Relaxed structures from a DFT study of CH3CH2C adsorbed on Ni-terminated δ-Ni2Si(100) (axes b < a < c)

They can include metastable forms and reference structures, such as a clean host or a free molecule. Learned potentials proposed many of the starting structures, and made any amorphous part.

A slab (C3H5Ni48Si24), relaxed in rev-vdW-DF2 with the first 32 atoms held:
80
Lattice="10.2355 0 0 -0.551 10.2207 0 0 0 25" pbc="T T F"
Ni 0.311 1.679 6
Ni 7.85 4.234 6
Ni 5.154 6.789 6
Ni 2.457 9.344 6
Ni 4.737 0.949 6.646
Ni 2.041 3.504 6.646
Ni 9.58 6.059 6.646
Ni 6.883 8.614 6.646
Si 9.008 0.055 6.872
Si 6.311 2.61 6.872
Si 3.615 5.165 6.872
Si 0.918 7.72 6.872
Si 2.542 1.332 7.232
Si -0.155 3.887 7.232
Si 7.384 6.443 7.232
Si 4.687 8.998 7.232
Ni 8.507 2.226 7.459
Ni 5.81 4.782 7.459
Ni 3.114 7.337 7.459
Ni 0.417 9.892 7.459
Ni 6.777 0.401 8.104
Ni 4.081 2.956 8.104
Ni 1.384 5.511 8.104
Ni 8.923 8.067 8.104
Ni 0.762 2.154 8.508
Ni 8.3 4.709 8.508
Ni 5.604 7.264 8.508
Ni 2.907 9.819 8.508
Ni 9.268 0.329 9.154
Ni 6.571 2.884 9.154
Ni 3.874 5.439 9.154
Ni 1.178 7.994 9.154
Si 9.837 6.339 9.342
Si 7.141 8.888 9.335
Si 4.998 1.221 9.354
Si 2.307 3.78 9.393
Si 8.736 2.463 9.779
Si 6.052 5.029 9.766
Si 3.341 7.586 9.77
Si 0.642 10.136 9.778
Ni 2.774 1.593 9.936
Ni 0.092 4.139 9.909
Ni 7.622 6.693 9.941
Ni 4.923 9.245 9.94
Ni 7.208 0.845 10.54
Ni 4.499 3.428 10.541
Ni 9.346 8.521 10.54
Ni 1.815 5.94 10.583
Ni 0.332 1.704 11.043
Ni 7.914 4.269 11.022
Ni 2.482 9.409 11.022
Ni 5.194 6.822 11.065
Ni 4.726 0.921 11.588
Ni 9.558 6.055 11.582
Ni 6.874 8.603 11.564
Ni 1.977 3.435 11.684
Si 3.662 5.202 12.065
Si 2.545 1.249 12.241
Ni 8.466 2.196 12.242
Si 9.993 3.878 12.189
Ni 5.855 4.719 12.203
Ni 3.063 7.374 12.187
Ni 0.383 9.862 12.238
Si 6.237 2.496 12.267
Si 7.361 6.447 12.269
Si 0.818 7.661 12.263
Si 4.695 8.975 12.273
Si 8.392 10.212 12.276
Ni 6.757 0.34 12.924
Ni 4.006 2.91 12.924
Ni 1.326 5.462 12.945
Ni 8.866 8.047 12.919
C 2.773 4.243 13.447
H 1.301 5.254 14.744
H 0.871 2.735 14.829
C 2.173 4.478 14.801
H 2.902 4.999 15.445
C 1.599 3.236 15.484
H 2.405 2.522 15.704
H 1.098 3.504 16.425

A slab (C3H5Ni48Si24), relaxed in rev-vdW-DF2 with the first 32 atoms held:
80
Lattice="10.2355 0 0 -0.551 10.2207 0 0 0 25" pbc="T T F"
Ni 0.311 1.679 6
Ni 7.85 4.234 6
Ni 5.154 6.789 6
Ni 2.457 9.344 6
Ni 4.737 0.949 6.646
Ni 2.041 3.504 6.646
Ni 9.58 6.059 6.646
Ni 6.883 8.614 6.646
Si 9.008 0.055 6.872
Si 6.311 2.61 6.872
Si 3.615 5.165 6.872
Si 0.918 7.72 6.872
Si 2.542 1.332 7.232
Si -0.155 3.887 7.232
Si 7.384 6.443 7.232
Si 4.687 8.998 7.232
Ni 8.507 2.226 7.459
Ni 5.81 4.782 7.459
Ni 3.114 7.337 7.459
Ni 0.417 9.892 7.459
Ni 6.777 0.401 8.104
Ni 4.081 2.956 8.104
Ni 1.384 5.511 8.104
Ni 8.923 8.067 8.104
Ni 0.762 2.154 8.508
Ni 8.3 4.709 8.508
Ni 5.604 7.264 8.508
Ni 2.907 9.819 8.508
Ni 9.268 0.329 9.154
Ni 6.571 2.884 9.154
Ni 3.874 5.439 9.154
Ni 1.178 7.994 9.154
Si 4.994 1.228 9.341
Si 2.299 3.777 9.335
Si 9.839 6.331 9.354
Si 7.149 8.89 9.397
Si 8.735 2.478 9.769
Si 6.036 5.026 9.778
Si 3.343 7.574 9.778
Si 0.66 10.139 9.765
Ni 2.78 1.583 9.94
Ni 0.081 4.135 9.941
Ni 7.616 6.703 9.938
Ni 4.934 9.249 9.912
Ni 4.505 3.412 10.541
Ni 1.816 5.956 10.54
Ni 9.343 8.537 10.538
Ni 7.207 0.832 10.581
Ni 7.874 4.298 11.023
Ni 5.172 6.813 11.041
Ni 2.522 9.378 11.022
Ni 0.353 1.713 11.062
Ni 4.715 0.947 11.58
Ni 2.032 3.493 11.563
Ni 9.569 6.03 11.588
Ni 6.814 8.54 11.69
Si 9.059 0.093 12.044
Ni 8.457 2.263 12.187
Ni 5.776 4.753 12.241
Si 7.389 6.358 12.246
Ni 3.073 7.306 12.245
Si 4.596 8.99 12.193
Ni 0.463 9.829 12.201
Si 2.518 1.337 12.27
Si 6.212 2.551 12.266
Si -0.147 3.864 12.274
Si 3.549 5.101 12.272
Si 0.846 7.606 12.267
Ni 6.714 0.351 12.941
Ni 4.023 2.937 12.92
Ni 1.364 5.45 12.924
Ni 8.852 8.021 12.918
C 7.616 9.358 13.428
H 6.676 0.107 14.734
C 7.058 9.623 14.791
H 6.621 8.7 15.209
H 8.98 1.001 15.33
C 8.59 0.067 15.761
H 8.89 9.618 15.95
H 8.1 0.295 16.718

A slab (C3H5Ni48Si24), relaxed in rev-vdW-DF2 with the first 32 atoms held:
80
Lattice="10.2355 0 0 -0.551 10.2207 0 0 0 25" pbc="T T F"
Ni 0.311 1.679 6
Ni 7.85 4.234 6
Ni 5.154 6.789 6
Ni 2.457 9.344 6
Ni 4.737 0.949 6.646
Ni 2.041 3.504 6.646
Ni 9.58 6.059 6.646
Ni 6.883 8.614 6.646
Si 9.008 0.055 6.872
Si 6.311 2.61 6.872
Si 3.615 5.165 6.872
Si 0.918 7.72 6.872
Si 2.542 1.332 7.232
Si -0.155 3.887 7.232
Si 7.384 6.443 7.232
Si 4.687 8.998 7.232
Ni 8.507 2.226 7.459
Ni 5.81 4.782 7.459
Ni 3.114 7.337 7.459
Ni 0.417 9.892 7.459
Ni 6.777 0.401 8.104
Ni 4.081 2.956 8.104
Ni 1.384 5.511 8.104
Ni 8.923 8.067 8.104
Ni 0.762 2.154 8.508
Ni 8.3 4.709 8.508
Ni 5.604 7.264 8.508
Ni 2.907 9.819 8.508
Ni 9.268 0.329 9.154
Ni 6.571 2.884 9.154
Ni 3.874 5.439 9.154
Ni 1.178 7.994 9.154
Si 2.304 3.771 9.346
Si 9.839 6.327 9.331
Si 7.139 8.891 9.349
Si 4.99 1.227 9.359
Si 0.664 10.145 9.744
Si 8.739 2.475 9.786
Si 6.037 5.036 9.779
Si 3.354 7.58 9.786
Ni 0.083 4.127 9.933
Ni 7.633 6.715 9.92
Ni 4.921 9.246 9.938
Ni 2.773 1.578 9.956
Ni 7.171 0.859 10.54
Ni 4.502 3.41 10.545
Ni 1.827 5.931 10.528
Ni 9.377 8.58 10.565
Ni 7.886 4.334 11.005
Ni 5.233 6.852 11.048
Ni 0.321 1.606 11.086
Ni 2.413 9.357 11.071
Ni 4.682 0.89 11.588
Ni 1.988 3.449 11.573
Ni 9.568 6.043 11.557
Ni 6.914 8.607 11.597
Si 8.929 0.089 12.126
Si 0.904 7.627 12.12
Ni 8.411 2.288 12.17
Ni 5.79 4.764 12.221
Ni 3.132 7.281 12.211
Si 2.499 1.287 12.292
Si 6.173 2.536 12.255
Si -0.174 3.868 12.271
Si 3.543 5.06 12.26
Si 7.399 6.427 12.257
Si 4.683 8.972 12.261
Ni 0.415 9.815 12.536
Ni 6.715 0.392 12.922
Ni 4.007 2.901 12.905
Ni 1.355 5.467 12.883
Ni 8.976 8.017 12.967
C 9.165 9.73 13.735
H 7.393 0.559 14.857
C 8.923 10.18 15.137
H 9.847 0.995 15.252
H 7.051 9.095 15.459
C 7.443 10.118 15.536
H 9.512 9.557 15.834
H 7.826 0.272 16.556

A slab (C3H5Ni48Si24), relaxed in rev-vdW-DF2 with the first 32 atoms held:
80
Lattice="10.2355 0 0 -0.551 10.2207 0 0 0 25" pbc="T T F"
Ni 0.311 1.679 6
Ni 7.85 4.234 6
Ni 5.154 6.789 6
Ni 2.457 9.344 6
Ni 4.737 0.949 6.646
Ni 2.041 3.504 6.646
Ni 9.58 6.059 6.646
Ni 6.883 8.614 6.646
Si 9.008 0.055 6.872
Si 6.311 2.61 6.872
Si 3.615 5.165 6.872
Si 0.918 7.72 6.872
Si 2.542 1.332 7.232
Si -0.155 3.887 7.232
Si 7.384 6.443 7.232
Si 4.687 8.998 7.232
Ni 8.507 2.226 7.459
Ni 5.81 4.782 7.459
Ni 3.114 7.337 7.459
Ni 0.417 9.892 7.459
Ni 6.777 0.401 8.104
Ni 4.081 2.956 8.104
Ni 1.384 5.511 8.104
Ni 8.923 8.067 8.104
Ni 0.762 2.154 8.508
Ni 8.3 4.709 8.508
Ni 5.604 7.264 8.508
Ni 2.907 9.819 8.508
Ni 9.268 0.329 9.154
Ni 6.571 2.884 9.154
Ni 3.874 5.439 9.154
Ni 1.178 7.994 9.154
Si 2.3 3.777 9.335
Si 9.844 6.331 9.341
Si 4.995 1.223 9.354
Si 7.144 8.895 9.397
Si 8.741 2.483 9.764
Si 6.035 5.024 9.778
Si 3.345 7.575 9.778
Si 0.656 10.133 9.769
Ni 2.776 1.581 9.942
Ni 0.083 4.139 9.94
Ni 7.622 6.702 9.912
Ni 4.935 9.244 9.938
Ni 7.224 0.847 10.539
Ni 4.501 3.412 10.54
Ni 1.817 5.959 10.541
Ni 9.33 8.519 10.581
Ni 7.881 4.3 11.022
Ni 5.177 6.809 11.041
Ni 2.52 9.371 11.023
Ni 0.343 1.723 11.062
Ni 4.71 0.936 11.589
Ni 2.031 3.494 11.563
Ni 9.579 6.036 11.58
Ni 6.814 8.541 11.69
Si 9.043 0.107 12.043
Ni 8.442 2.269 12.201
Ni 5.782 4.739 12.245
Si 7.381 6.35 12.193
Ni 3.088 7.301 12.241
Si 4.603 8.998 12.246
Ni 0.456 9.844 12.186
Si 2.518 1.339 12.274
Si 6.201 2.531 12.269
Si -0.148 3.864 12.269
Si 3.555 5.096 12.273
Si 0.866 7.618 12.265
Ni 6.737 0.328 12.92
Ni 4.02 2.933 12.924
Ni 1.368 5.453 12.92
Ni 8.878 8.001 12.94
C 7.587 9.385 13.428
H 8.64 7.948 14.73
C 7.887 8.841 14.79
H 6.991 8.354 15.211
H 9.957 0.081 15.321
C 8.5 9.856 15.758
H 8.333 0.443 15.957
H 8.767 9.376 16.71

A slab (C3H5Ni48Si24), relaxed in rev-vdW-DF2 with the first 32 atoms held:
80
Lattice="10.2355 0 0 -0.551 10.2207 0 0 0 25" pbc="T T F"
Ni 0.311 1.679 6
Ni 7.85 4.234 6
Ni 5.154 6.789 6
Ni 2.457 9.344 6
Ni 4.737 0.949 6.646
Ni 2.041 3.504 6.646
Ni 9.58 6.059 6.646
Ni 6.883 8.614 6.646
Si 9.008 0.055 6.872
Si 6.311 2.61 6.872
Si 3.615 5.165 6.872
Si 0.918 7.72 6.872
Si 2.542 1.332 7.232
Si -0.155 3.887 7.232
Si 7.384 6.443 7.232
Si 4.687 8.998 7.232
Ni 8.507 2.226 7.459
Ni 5.81 4.782 7.459
Ni 3.114 7.337 7.459
Ni 0.417 9.892 7.459
Ni 6.777 0.401 8.104
Ni 4.081 2.956 8.104
Ni 1.384 5.511 8.104
Ni 8.923 8.067 8.104
Ni 0.762 2.154 8.508
Ni 8.3 4.709 8.508
Ni 5.604 7.264 8.508
Ni 2.907 9.819 8.508
Ni 9.268 0.329 9.154
Ni 6.571 2.884 9.154
Ni 3.874 5.439 9.154
Ni 1.178 7.994 9.154
Si 9.836 6.338 9.341
Si 7.141 8.888 9.335
Si 4.997 1.221 9.354
Si 2.307 3.78 9.397
Si 8.736 2.464 9.778
Si 6.054 5.029 9.764
Si 3.342 7.588 9.769
Si 0.642 10.136 9.778
Ni 2.774 1.593 9.939
Ni 0.092 4.139 9.912
Ni 7.623 6.694 9.94
Ni 4.923 9.246 9.942
Ni 7.209 0.846 10.54
Ni 4.502 3.427 10.539
Ni 9.347 8.523 10.541
Ni 1.813 5.943 10.581
Ni 0.33 1.704 11.042
Ni 7.915 4.269 11.022
Ni 2.481 9.41 11.023
Ni 5.196 6.824 11.062
Ni 4.726 0.921 11.589
Ni 9.557 6.058 11.58
Ni 6.874 8.604 11.564
Ni 1.972 3.432 11.691
Si 3.666 5.203 12.04
Si 2.547 1.249 12.247
Ni 8.467 2.196 12.245
Si 9.989 3.88 12.193
Ni 5.857 4.719 12.201
Ni 3.064 7.373 12.185
Ni 0.383 9.865 12.241
Si 6.239 2.496 12.269
Si 7.361 6.448 12.269
Si 0.819 7.663 12.264
Si 4.695 8.975 12.274
Si 8.391 10.212 12.273
Ni 6.757 0.34 12.924
Ni 4.01 2.913 12.92
Ni 1.321 5.463 12.941
Ni 8.866 8.048 12.92
C 2.775 4.252 13.429
H 1.281 5.224 14.73
C 2.219 4.526 14.791
H 1.788 3.605 15.218
H 3.58 6.137 15.313
C 3.198 5.205 15.753
H 4.053 4.542 15.945
H 2.708 5.439 16.709
